Relaxed structures from a DFT study of In on W's site at the 1/2⟨111⟩ screw dislocation in W (Im-3m)

They can include metastable forms and reference structures, such as a clean host or a free molecule. Learned potentials proposed many of the starting structures, and made any amorphous part.

The defect in the dipole's cell (InW692), relaxed in PBEsol with the first 510 atoms held:
693
Lattice="27.0911 -24.573 1.3645 27.0911 24.573 -1.3645 0 0 8.1959" pbc="T T T"
W 27.739 21.22 -1.048
W 14.846 12.286 -0.56
W 38.057 12.286 -0.622
W 18.725 10.058 -0.394
W 18.725 14.513 -0.394
W 34.188 14.516 -0.444
W 18.73 5.598 -0.292
W 22.596 7.825 -0.271
W 30.321 7.82 -0.297
W 26.46 10.053 -0.285
W 22.595 12.285 -0.315
W 30.324 12.285 -0.341
W 26.46 14.517 -0.285
W 22.596 16.746 -0.27
W 30.321 16.75 -0.297
W 26.457 5.587 -0.202
W 26.457 18.983 -0.201
W 30.312 21.222 -0.164
W 18.73 1.13 -0.056
W 9.648 3.382 -0.082
W 22.593 3.359 -0.137
W 26.447 1.117 -0.048
W 26.448 23.455 -0.047
W 9.663 7.834 0.073
W 18.719 -3.354 0.215
W 14.889 -1.138 0.218
W 13.558 5.616 0.33
W 13.552 10.061 0.293
W 4.501 -1.111 0.377
W 50.966 -1.122 0.412
W 36.767 14.515 0.355
W 14.84 -5.6 0.491
W 8.349 1.134 0.536
W 17.436 7.83 0.506
W 17.432 12.285 0.46
W 32.9 12.285 0.502
W 32.897 16.749 0.546
W 38.052 -10.062 0.614
W 4.494 3.365 0.618
W 21.306 10.056 0.584
W 29.036 10.053 0.603
W 25.172 12.285 0.616
W 21.306 14.514 0.584
W 29.035 14.518 0.603
W 13.577 1.143 0.677
W 17.444 3.369 0.681
W 21.307 5.595 0.679
W 29.031 5.586 0.688
W 25.172 7.822 0.658
W 25.172 16.748 0.659
W 21.307 18.976 0.68
W 29.031 18.985 0.689
W 10.966 -7.831 0.756
W 10.956 -3.378 0.835
W 25.167 3.355 0.781
W 25.166 21.217 0.783
W 21.302 1.125 0.865
W 8.365 5.604 0.854
W 7.092 -5.594 1.009
W 29.011 -3.359 1.044
W 17.446 -1.116 1.026
W 25.157 -1.118 0.955
W 25.147 -18.984 1.107
W 25.147 -5.588 1.108
W 21.292 -3.351 1.072
W 12.257 3.415 1.137
W 12.257 7.837 1.137
W 32.874 -18.973 1.198
W 21.283 -16.751 1.203
W 29.008 -16.746 1.177
W 25.144 -14.517 1.191
W 21.28 -12.286 1.248
W 29.009 -12.286 1.222
W 25.144 -10.054 1.192
W 21.283 -7.821 1.204
W 29.009 -7.825 1.177
W 49.684 -3.36 1.23
W 7.067 -1.116 1.246
W 32.879 -14.514 1.3
W 32.879 -10.059 1.301
W 17.422 -5.593 1.263
W 16.141 10.059 1.327
W 35.477 12.286 1.317
W 16.141 14.512 1.328
W 17.416 -10.056 1.35
W 13.556 -3.378 1.437
W 3.211 1.126 1.408
W 16.149 5.603 1.419
W 35.476 16.746 1.351
W 13.547 -12.287 1.528
W 36.758 -12.287 1.467
W 13.547 -7.831 1.515
W 20.017 7.828 1.501
W 23.884 10.054 1.53
W 31.611 10.053 1.461
W 20.015 12.285 1.454
W 27.748 12.285 1.518
W 23.884 14.516 1.531
W 31.611 14.518 1.461
W 20.017 16.743 1.502
W 10.935 1.141 1.594
W 7.069 3.37 1.591
W 23.882 5.591 1.617
W 27.747 7.82 1.56
W 27.747 16.75 1.561
W 23.882 18.98 1.618
W 31.605 18.983 1.552
W 40.643 -10.062 1.658
W 16.163 1.133 1.737
W 20.019 3.365 1.655
W 27.739 3.351 1.683
W 27.739 21.22 1.684
W 9.673 -5.6 1.781
W 23.876 1.121 1.778
W 27.728 -23.452 1.859
W 20.012 -1.111 1.896
W 27.729 -1.121 1.861
W 10.956 5.617 1.943
W 23.865 -21.221 1.955
W 27.721 -18.98 2.021
W 27.722 -5.591 2.021
W 23.865 -3.352 1.955
W 23.857 -16.751 2.078
W 31.587 -16.744 2.137
W 27.72 -14.516 2.108
W 23.856 -12.286 2.12
W 27.72 -10.055 2.108
W 23.857 -7.821 2.079
W 31.587 -7.828 2.138
W 19.999 -5.588 2.088
W 5.793 -3.355 2.058
W 16.145 -3.365 2.138
W 9.624 -1.138 2.056
W 38.057 12.286 2.11
W 19.993 -14.518 2.177
W 31.589 -12.286 2.185
W 19.993 -10.054 2.177
W 1.929 -1.114 2.218
W 14.85 7.834 2.201
W 14.846 12.286 2.172
W 35.463 -14.513 2.311
W 16.127 -12.286 2.321
W 35.463 -10.06 2.311
W 16.128 -7.826 2.288
W 5.783 1.13 2.329
W 52.247 1.117 2.321
W 18.725 10.058 2.338
W 18.725 14.513 2.338
W 34.188 14.516 2.288
W 14.865 3.382 2.354
W 18.73 5.598 2.44
W 30.321 7.82 2.435
W 26.46 10.053 2.447
W 22.595 12.285 2.417
W 30.324 12.285 2.391
W 26.46 14.517 2.447
W 30.321 16.75 2.435
W 39.348 -12.287 2.501
W 12.256 -10.059 2.502
W 12.257 -5.603 2.502
W 12.258 -1.144 2.499
W 26.457 5.587 2.53
W 22.596 7.825 2.461
W 22.596 16.746 2.462
W 26.457 18.983 2.531
W 9.648 3.382 2.65
W 22.593 3.359 2.595
W 30.312 21.222 2.568
W 18.73 1.13 2.676
W 26.447 1.117 2.684
W 26.448 23.455 2.685
W 22.584 -1.114 2.787
W 9.663 7.834 2.805
W 26.437 -21.217 2.856
W 8.368 -3.366 2.867
W 18.719 -3.354 2.947
W 26.438 -3.355 2.857
W 22.573 -18.986 2.95
W 30.297 -18.976 2.959
W 26.432 -16.749 2.979
W 22.568 -14.518 3.035
W 26.432 -12.285 3.023
W 22.568 -10.053 3.035
W 26.432 -7.823 2.98
W 22.573 -5.587 2.95
W 30.297 -5.596 2.959
W 14.889 -1.138 2.95
W 13.552 10.061 3.025
W 34.168 -16.743 3.132
W 30.298 -14.515 3.054
W 18.704 -12.286 3.137
W 30.298 -10.057 3.055
W 18.707 -7.823 3.093
W 4.501 -1.111 3.109
W 50.966 -1.122 3.144
W 13.558 5.616 3.062
W 36.767 14.515 3.087
W 34.172 -12.286 3.178
W 14.84 -5.6 3.223
W 17.436 7.83 3.238
W 17.432 12.285 3.192
W 32.9 12.285 3.234
W 38.052 -14.512 3.345
W 14.837 -10.058 3.283
W 38.052 -10.062 3.346
W 8.349 1.134 3.268
W 21.306 10.056 3.316
W 29.036 10.053 3.335
W 25.172 12.285 3.348
W 21.306 14.514 3.316
W 29.035 14.518 3.335
W 32.897 16.749 3.278
W 13.577 1.143 3.409
W 4.494 3.365 3.35
W 17.444 3.369 3.413
W 21.307 5.595 3.411
W 29.031 5.586 3.42
W 25.172 7.822 3.39
W 25.172 16.748 3.391
W 21.307 18.976 3.412
W 29.031 18.985 3.421
W 10.966 -7.831 3.488
W 25.167 3.355 3.513
W 25.166 21.217 3.515
W 10.956 -3.378 3.567
W 21.302 1.125 3.597
W 8.365 5.604 3.586
W 7.092 -5.594 3.741
W 25.157 -1.118 3.687
W 29.011 -21.213 3.774
W 25.147 -18.984 3.839
W 25.147 -5.588 3.84
W 21.292 -3.351 3.804
W 29.011 -3.359 3.776
W 17.446 -1.116 3.758
W 32.874 -18.973 3.93
W 21.283 -16.751 3.935
W 29.008 -16.746 3.909
W 25.144 -14.517 3.923
W 25.144 -10.054 3.924
W 21.283 -7.821 3.936
W 29.009 -7.825 3.909
W 12.257 3.415 3.869
W 12.257 7.837 3.869
W 32.879 -14.514 4.032
W 21.28 -12.286 3.98
W 29.009 -12.286 3.954
W 32.879 -10.059 4.033
W 17.422 -5.593 3.995
W 49.684 -3.36 3.962
W 7.067 -1.116 3.978
W 35.477 12.286 4.049
W 17.416 -10.056 4.082
W 3.211 1.126 4.14
W 16.141 10.059 4.059
W 16.141 14.512 4.06
W 35.476 16.746 4.083
W 36.758 -12.287 4.199
W 13.547 -7.831 4.247
W 13.556 -3.378 4.169
W 16.149 5.603 4.151
W 20.017 7.828 4.233
W 31.611 10.053 4.193
W 20.015 12.285 4.186
W 31.611 14.518 4.193
W 20.017 16.743 4.234
W 13.547 -12.287 4.26
W 10.935 1.141 4.326
W 7.069 3.37 4.323
W 23.882 5.591 4.349
W 27.747 7.82 4.292
W 23.884 10.054 4.262
W 27.748 12.285 4.25
W 23.884 14.516 4.263
W 27.747 16.75 4.293
W 31.605 18.983 4.283
W 40.643 -10.062 4.39
W 20.019 3.365 4.387
W 27.739 3.351 4.415
W 23.882 18.98 4.35
W 27.739 21.22 4.416
W 9.673 -5.6 4.513
W 16.163 1.133 4.469
W 23.876 1.121 4.51
W 27.728 -23.452 4.591
W 20.012 -1.111 4.628
W 27.729 -1.121 4.593
W 23.865 -21.221 4.687
W 23.865 -3.352 4.687
W 10.956 5.617 4.675
W 27.721 -18.98 4.753
W 23.857 -16.751 4.81
W 27.72 -14.516 4.84
W 27.72 -10.055 4.84
W 23.857 -7.821 4.811
W 19.999 -5.588 4.82
W 27.722 -5.591 4.753
W 5.793 -3.355 4.79
W 9.624 -1.138 4.788
W 38.057 12.286 4.842
W 31.587 -16.744 4.869
W 19.993 -14.518 4.909
W 23.856 -12.286 4.852
W 31.589 -12.286 4.917
W 19.993 -10.054 4.909
W 31.587 -7.828 4.87
W 16.145 -3.365 4.87
W 14.85 7.834 4.933
W 14.846 12.286 4.904
W 35.463 -14.513 5.043
W 35.463 -10.06 5.043
W 16.128 -7.827 5.02
W 1.929 -1.114 4.95
W 34.188 14.516 5.02
W 16.127 -12.286 5.053
W 5.783 1.13 5.061
W 52.247 1.117 5.053
W 14.865 3.382 5.086
W 18.725 10.058 5.07
W 22.595 12.285 5.149
W 30.324 12.285 5.123
W 18.725 14.513 5.07
W 39.348 -12.287 5.233
W 12.256 -10.059 5.234
W 12.257 -5.603 5.234
W 12.258 -1.144 5.231
W 18.73 5.598 5.172
W 22.596 7.825 5.193
W 30.321 7.82 5.167
W 26.46 10.053 5.179
W 26.46 14.517 5.179
W 22.596 16.746 5.194
W 30.321 16.75 5.167
W 22.593 3.359 5.327
W 26.457 5.587 5.262
W 26.457 18.983 5.263
W 30.312 21.222 5.3
W 18.73 1.13 5.408
W 26.447 1.117 5.416
W 9.648 3.382 5.382
W 26.448 23.455 5.417
W 22.584 -1.114 5.519
W 9.663 7.834 5.537
W 26.437 -21.217 5.588
W 8.368 -3.366 5.599
W 26.438 -3.355 5.589
W 22.573 -18.986 5.682
W 30.297 -18.976 5.691
W 26.432 -16.749 5.711
W 26.432 -7.823 5.712
W 22.573 -5.587 5.682
W 30.297 -5.596 5.691
W 18.719 -3.354 5.679
W 14.889 -1.138 5.682
W 22.568 -14.518 5.767
W 30.298 -14.515 5.786
W 26.432 -12.285 5.755
W 22.568 -10.053 5.767
W 30.298 -10.057 5.786
W 18.707 -7.823 5.825
W 4.501 -1.111 5.841
W 13.558 5.616 5.794
W 13.552 10.061 5.757
W 36.767 14.515 5.819
W 34.168 -16.743 5.864
W 18.704 -12.286 5.869
W 34.172 -12.286 5.91
W 50.966 -1.122 5.876
W 17.432 12.285 5.924
W 14.837 -10.058 6.015
W 14.84 -5.6 5.955
W 8.349 1.134 6
W 17.436 7.83 5.97
W 21.306 10.056 6.048
W 32.9 12.285 5.966
W 21.306 14.514 6.048
W 32.897 16.749 6.01
W 38.052 -14.512 6.077
W 38.052 -10.062 6.078
W 13.577 1.143 6.141
W 4.494 3.365 6.082
W 17.444 3.369 6.145
W 21.307 5.595 6.143
W 25.172 7.822 6.122
W 29.036 10.053 6.067
W 25.172 12.285 6.08
W 29.035 14.518 6.067
W 25.172 16.748 6.123
W 21.307 18.976 6.144
W 10.966 -7.831 6.22
W 25.167 3.355 6.245
W 29.031 5.586 6.152
W 29.031 18.985 6.153
W 25.166 21.217 6.247
W 10.956 -3.378 6.299
W 21.302 1.125 6.329
W 8.365 5.604 6.318
W 25.157 -1.118 6.419
W 29.011 -21.213 6.506
W 7.092 -5.594 6.473
W 21.292 -3.351 6.536
W 29.011 -3.359 6.508
W 17.446 -1.116 6.49
W 25.147 -18.984 6.571
W 29.008 -16.746 6.641
W 29.009 -7.825 6.641
W 25.147 -5.588 6.572
W 12.257 3.415 6.601
W 12.257 7.837 6.601
W 32.874 -18.973 6.662
W 21.283 -16.751 6.667
W 25.144 -14.517 6.655
W 21.28 -12.286 6.712
W 29.009 -12.286 6.686
W 25.144 -10.054 6.655
W 21.283 -7.821 6.668
W 17.422 -5.593 6.727
W 49.684 -3.36 6.693
W 7.067 -1.116 6.71
W 32.879 -14.514 6.764
W 17.416 -10.056 6.814
W 32.879 -10.059 6.765
W 16.141 10.059 6.791
W 35.477 12.286 6.781
W 16.141 14.512 6.792
W 35.476 16.746 6.815
W 36.758 -12.287 6.931
W 13.556 -3.378 6.901
W 3.211 1.126 6.872
W 16.149 5.603 6.883
W 31.611 10.053 6.925
W 20.015 12.285 6.918
W 31.611 14.518 6.926
W 13.547 -12.287 6.992
W 13.547 -7.831 6.979
W 20.017 7.828 6.965
W 27.747 7.82 7.024
W 23.884 10.054 6.994
W 27.748 12.285 6.982
W 23.884 14.516 6.995
W 20.017 16.743 6.966
W 27.747 16.75 7.025
W 31.605 18.983 7.016
W 40.643 -10.062 7.122
W 10.935 1.141 7.058
W 7.069 3.37 7.055
W 20.019 3.365 7.119
W 27.739 3.351 7.147
W 23.882 5.591 7.081
W 23.882 18.98 7.082
W 9.673 -5.6 7.245
W 16.163 1.133 7.201
W 23.876 1.121 7.242
W 27.728 -23.452 7.323
W 27.729 -1.121 7.325
W 23.865 -21.221 7.419
W 23.865 -3.352 7.419
W 20.012 -1.111 7.36
W 10.956 5.617 7.407
W 27.721 -18.98 7.485
W 23.857 -16.751 7.542
W 23.857 -7.821 7.543
W 27.722 -5.591 7.485
W 5.793 -3.355 7.522
W 9.624 -1.138 7.52
W 31.587 -16.744 7.601
W 19.993 -14.518 7.641
W 27.72 -14.516 7.572
W 23.856 -12.286 7.584
W 31.589 -12.286 7.649
W 19.993 -10.054 7.641
W 27.72 -10.055 7.572
W 31.587 -7.828 7.602
W 19.999 -5.588 7.552
W 16.145 -3.365 7.602
W 1.929 -1.114 7.682
W 14.85 7.834 7.665
W 35.463 -14.513 7.775
W 16.127 -12.286 7.785
W 35.463 -10.06 7.775
W 16.128 -7.827 7.752
W 5.783 1.13 7.793
W 52.247 1.117 7.785
W 14.865 3.382 7.819
W 39.348 -12.287 7.966
W 12.256 -10.059 7.966
W 12.257 -5.603 7.966
W 12.258 -1.144 7.963
W 26.437 -21.217 8.32
W 8.368 -3.366 8.331
W 26.438 -3.355 8.321
W 22.584 -1.114 8.251
W 22.573 -18.986 8.414
W 30.297 -18.976 8.423
W 26.432 -16.749 8.443
W 26.432 -7.823 8.444
W 22.573 -5.587 8.414
W 30.297 -5.596 8.423
W 22.568 -14.518 8.499
W 30.298 -14.515 8.518
W 26.432 -12.285 8.487
W 22.568 -10.053 8.499
W 30.298 -10.057 8.519
W 34.168 -16.743 8.596
W 18.704 -12.286 8.601
W 34.172 -12.286 8.642
W 18.707 -7.823 8.557
W 14.837 -10.058 8.748
W 38.052 -14.512 8.809
W 29.011 -21.213 9.238
W 34.188 10.055 -0.441
W 30.308 3.351 -0.159
W 44.518 5.595 -0.115
W 40.702 3.391 0.019
W 40.638 7.827 0.148
W 34.157 -3.372 0.236
W 38.015 -1.142 0.244
W 47.112 -3.367 0.285
W 43.267 -1.139 0.343
W 36.763 5.595 0.425
W 36.768 10.057 0.358
W 47.11 1.109 0.522
W 38.045 -5.615 0.579
W 32.897 7.822 0.551
W 36.654 1.133 0.75
W 32.875 3.352 0.706
W 43.267 3.37 0.741
W 47.093 5.59 0.717
W 41.94 -7.834 0.833
W 29.017 1.113 0.857
W 43.219 7.825 0.916
W 41.957 -3.375 0.988
W 32.869 -1.134 0.978
W 45.821 -5.602 1.071
In 39.348 1.157 1.134
W 39.348 5.599 1.136
W 39.348 10.058 1.137
W 32.874 -5.6 1.203
W 17.416 -14.516 1.349
W 36.738 -3.376 1.287
W 45.826 -1.134 1.296
W 36.755 -7.834 1.44
W 49.678 1.113 1.417
W 35.477 7.825 1.358
W 42.041 1.132 1.522
W 35.428 3.37 1.532
W 45.82 3.353 1.568
W 31.603 5.589 1.557
W 40.65 -5.615 1.695
W 31.585 1.11 1.752
W 41.932 5.596 1.848
W 44.526 -7.831 1.87
W 35.429 -1.139 1.933
W 41.928 10.057 1.917
W 31.584 -3.367 1.99
W 44.538 -3.372 2.039
W 40.68 -1.138 2.035
W 38.058 7.827 2.125
W 35.456 -5.602 2.225
W 48.397 -1.129 2.226
W 37.994 3.391 2.251
W 34.188 10.056 2.29
W 44.549 1.112 2.372
W 48.387 3.351 2.433
W 34.178 5.594 2.389
W 39.348 -7.837 2.502
W 39.351 -3.413 2.505
W 34.135 1.111 2.641
W 30.309 3.35 2.573
W 44.515 5.594 2.618
W 43.239 -5.604 2.781
W 30.3 -1.127 2.78
W 40.635 3.352 2.768
W 40.638 7.828 2.879
W 34.158 -3.371 2.967
W 47.111 -3.368 3.017
W 38.023 -1.15 2.999
W 18.707 -16.75 3.088
W 34.169 -7.831 3.136
W 43.259 -1.141 3.08
W 36.767 10.058 3.089
W 36.755 5.608 3.163
W 38.046 -5.612 3.308
W 47.112 1.109 3.253
W 32.897 7.824 3.283
W 32.875 3.353 3.441
W 47.092 5.589 3.449
W 36.677 1.127 3.482
W 43.242 3.365 3.48
W 41.941 -7.835 3.566
W 29.018 1.113 3.588
W 43.219 7.827 3.649
W 41.96 -3.382 3.716
W 32.867 -1.133 3.711
W 45.822 -5.603 3.803
W 32.874 -5.601 3.935
W 39.346 5.603 3.869
W 39.348 10.057 3.869
W 36.739 -3.378 4.022
W 45.826 -1.133 4.027
W 39.285 1.158 3.954
W 17.416 -14.517 4.08
W 49.677 1.113 4.149
W 35.475 7.828 4.091
W 36.755 -7.834 4.172
W 41.974 1.129 4.263
W 35.445 3.364 4.263
W 45.813 3.351 4.298
W 31.604 5.588 4.29
W 40.649 -5.616 4.428
W 31.585 1.109 4.488
W 44.526 -7.832 4.602
W 41.931 5.593 4.569
W 41.927 10.058 4.648
W 31.584 -3.366 4.721
W 35.429 -1.142 4.666
W 40.674 -1.149 4.746
W 44.537 -3.374 4.771
W 38.057 7.829 4.858
W 35.456 -5.604 4.956
W 48.397 -1.129 4.959
W 38.03 3.39 4.961
W 34.188 10.056 5.023
W 44.542 1.111 5.098
W 34.179 5.595 5.122
W 39.348 -7.838 5.234
W 39.348 -3.415 5.234
W 48.386 3.351 5.165
W 30.309 3.351 5.305
W 44.516 5.596 5.348
W 34.155 1.11 5.372
W 43.239 -5.605 5.514
W 30.298 -1.128 5.511
W 40.668 3.391 5.505
W 40.639 7.829 5.612
W 34.159 -3.374 5.7
W 47.111 -3.367 5.749
W 38.023 -1.152 5.728
W 18.708 -16.748 5.82
W 43.267 -1.143 5.805
W 36.768 10.058 5.822
W 34.169 -7.831 5.867
W 36.765 5.592 5.9
W 38.046 -5.616 6.042
W 47.11 1.109 5.983
W 32.896 7.823 6.015
W 36.723 1.128 6.206
W 32.882 3.351 6.172
W 43.251 3.365 6.205
W 47.092 5.59 6.18
W 41.94 -7.834 6.297
W 29.018 1.113 6.321
W 41.956 -3.378 6.449
W 32.869 -1.133 6.444
W 43.22 7.829 6.379
W 45.822 -5.602 6.535
W 39.412 1.157 6.511
W 39.349 5.603 6.599
W 39.348 10.057 6.601
W 32.874 -5.601 6.667
W 17.416 -14.516 6.812
W 36.735 -3.383 6.755
W 45.828 -1.133 6.759
W 35.477 7.826 6.821
W 36.755 -7.835 6.904
W 49.677 1.113 6.881
W 42.019 1.126 6.986
W 35.453 3.365 6.989
W 45.82 3.354 7.03
W 31.604 5.587 7.022
W 40.649 -5.612 7.161
W 31.583 1.109 7.216
W 44.526 -7.831 7.333
W 41.941 5.608 7.306
W 35.437 -1.141 7.391
W 41.929 10.058 7.381
W 31.584 -3.367 7.453
W 44.537 -3.372 7.505
W 40.674 -1.147 7.475
W 38.057 7.828 7.591
W 35.455 -5.603 7.689
W 48.396 -1.128 7.69
W 38.062 3.352 7.699
W 44.56 1.111 7.829
W 48.386 3.351 7.897
W 34.181 5.592 7.852
W 39.347 -7.837 7.966
W 39.344 -3.414 7.964
W 34.145 1.111 8.099
W 43.239 -5.603 8.245
W 30.298 -1.128 8.244
W 18.708 -16.748 8.552
W 34.169 -7.83 8.6
